Relaxed structures: P21/c Pb2O3(100) on Fm-3m Rb2S(110)

1 cell of Pb2O3(100) on 1 of Rb2S(110), with [010] along [1-10]; the film is strained by −1.4% and −3.6% in the plane and +2.8% along its normal. The learned potential PET-MAD placed the film on the substrate, for up to three pairs of terminations. DFT then relaxed up to 6 Å on each side of the interface, with the rest of the substrate held and the rest of the film rigid, and the same atoms of each slab alone.

The interface (48 O, 32 Pb, 14 Rb and 7 S atoms), relaxed in r2SCAN+rVV10:
101
Lattice="5.4566 0 0 0 7.7169 0 0 0 60.48" pbc="T T F"
Rb 2.724 1.824 7.471
Rb 2.725 5.889 7.471
S 5.448 7.713 7.703
S 2.721 3.857 10.148
Rb 5.454 1.948 10.294
Rb 5.452 5.764 10.3
S 0 0 12.979
Rb 2.728 1.929 12.979
Rb 2.728 5.788 12.979
Rb 0 1.929 15.708
S 2.728 3.858 15.708
Rb 0 5.788 15.708
S 0 0 18.436
Rb 2.728 1.929 18.436
Rb 2.728 5.788 18.436
Rb 5.454 1.973 21.104
Rb 5.454 5.703 21.078
S 2.724 3.83 21.23
S 5.435 7.672 23.586
Rb 2.727 1.766 24.124
Rb 2.736 5.656 24.127
Pb 5.421 7.026 26.191
Pb 0.08 3.063 26.288
O 3.495 3.858 26.271
O 2.096 7.682 26.259
O 4.667 1.3 27.504
O 0.801 4.915 27.53
Pb 2.754 0.384 28.163
Pb 2.743 4.235 28.187
O 1.669 2.31 28.303
O 3.727 6.164 28.488
O 4.438 3.576 29.425
O 1 7.443 29.355
Pb 0.003 1.651 29.573
Pb 0.03 5.498 29.565
O 3.537 0.873 30.154
O 1.903 4.68 30.215
O 0.68 2.026 31.524
O 4.814 5.885 31.526
Pb 2.837 2.696 31.641
Pb 2.657 6.55 31.639
Pb 0.106 0.369 33.266
Pb 5.386 4.232 33.267
O 3.405 1.036 33.379
O 2.089 4.894 33.379
O 0.849 2.181 34.685
O 4.641 6.039 34.687
Pb 2.727 1.36 35.358
Pb 2.763 5.218 35.36
O 3.757 3.287 35.538
O 1.735 7.145 35.54
O 4.463 0.715 36.521
O 1.029 4.571 36.524
Pb 0.034 2.642 36.703
Pb 0.001 6.5 36.704
O 1.912 1.821 37.377
O 3.579 5.679 37.377
O 4.814 2.966 38.683
O 0.68 6.824 38.681
Pb 2.657 3.631 38.796
Pb 2.837 7.494 38.798
Pb 5.386 1.313 40.424
Pb 0.106 5.167 40.422
O 2.089 1.975 40.536
O 3.405 5.833 40.536
O 4.641 3.12 41.843
O 0.849 6.979 41.842
Pb 2.763 2.299 42.517
Pb 2.727 6.157 42.515
O 3.757 0.368 42.694
O 1.735 4.226 42.696
O 1.029 1.652 43.681
O 4.463 5.513 43.678
Pb 0.001 3.581 43.861
Pb 0.034 7.44 43.86
O 3.579 2.76 44.534
O 1.912 6.618 44.534
O 4.814 0.046 45.84
O 0.68 3.905 45.838
Pb 2.657 0.712 45.953
Pb 2.837 4.575 45.954
Pb 0.106 2.248 47.579
Pb 5.386 6.11 47.58
O 3.405 2.914 47.692
O 2.089 6.772 47.693
O 4.693 0.234 49.061
O 0.8 4.094 49.061
Pb 2.722 3.34 49.645
Pb 2.772 7.198 49.647
O 1.717 1.393 49.762
O 3.779 5.252 49.758
O 4.36 2.615 50.904
O 1.135 6.475 50.905
Pb 0.045 0.703 51.075
Pb 5.45 4.561 51.074
O 1.961 3.851 51.712
O 3.536 7.708 51.714
O 0.885 1.157 52.875
O 4.607 5.013 52.872
Pb 2.85 2.101 52.986
Pb 2.644 5.958 52.985

The strained slab of P21/c Pb2O3(100) alone (48 O and 32 Pb atoms), relaxed in r2SCAN+rVV10:
80
Lattice="5.4566 0 0 0 7.7169 0 0 0 40.32" pbc="T T F"
Pb 0.136 2.825 6.811
Pb 5.344 6.684 6.812
O 3.621 3.756 6.915
O 1.859 7.614 6.915
O 4.684 1.077 8.067
O 0.796 4.936 8.068
Pb 2.712 0.367 8.698
Pb 2.768 4.225 8.697
O 1.616 2.312 8.853
O 3.863 6.17 8.854
O 4.445 3.537 10.008
O 1.034 7.395 10.007
Pb 5.438 1.587 10.13
Pb 0.041 5.446 10.131
O 3.505 0.844 10.705
O 1.973 4.701 10.705
O 0.673 2.012 12.076
O 4.807 5.871 12.078
Pb 2.83 2.682 12.193
Pb 2.65 6.536 12.191
Pb 0.099 0.355 13.818
Pb 5.379 4.218 13.819
O 3.398 1.022 13.93
O 2.082 4.88 13.931
O 0.842 2.167 15.237
O 4.634 6.026 15.238
Pb 2.72 1.346 15.91
Pb 2.756 5.204 15.912
O 3.75 3.273 16.089
O 1.728 7.131 16.091
O 4.456 0.701 17.073
O 1.022 4.557 17.076
Pb 0.027 2.628 17.255
Pb 5.451 6.487 17.256
O 1.905 1.807 17.929
O 3.572 5.665 17.929
O 4.807 2.952 19.235
O 0.673 6.81 19.233
Pb 2.65 3.617 19.348
Pb 2.83 7.48 19.349
Pb 5.379 1.299 20.975
Pb 0.099 5.153 20.974
O 2.082 1.961 21.088
O 3.398 5.819 21.087
O 4.634 3.106 22.395
O 0.842 6.965 22.394
Pb 2.756 2.285 23.068
Pb 2.72 6.144 23.066
O 3.75 0.354 23.246
O 1.728 4.212 23.248
O 1.022 1.638 24.232
O 4.456 5.499 24.229
Pb 5.451 3.567 24.412
Pb 0.027 7.426 24.411
O 3.572 2.746 25.085
O 1.905 6.604 25.086
O 4.807 0.032 26.392
O 0.673 3.891 26.389
Pb 2.65 0.698 26.504
Pb 2.83 4.561 26.506
Pb 0.099 2.234 28.131
Pb 5.379 6.096 28.132
O 3.398 2.9 28.244
O 2.082 6.758 28.244
O 4.686 0.22 29.612
O 0.793 4.08 29.613
Pb 2.715 3.326 30.196
Pb 2.765 7.184 30.198
O 1.71 1.379 30.313
O 3.772 5.238 30.309
O 4.353 2.601 31.456
O 1.127 6.461 31.456
Pb 0.038 0.689 31.627
Pb 5.443 4.547 31.626
O 1.954 3.837 32.264
O 3.529 7.694 32.266
O 0.878 1.143 33.426
O 4.6 4.999 33.424
Pb 2.843 2.087 33.538
Pb 2.637 5.944 33.536
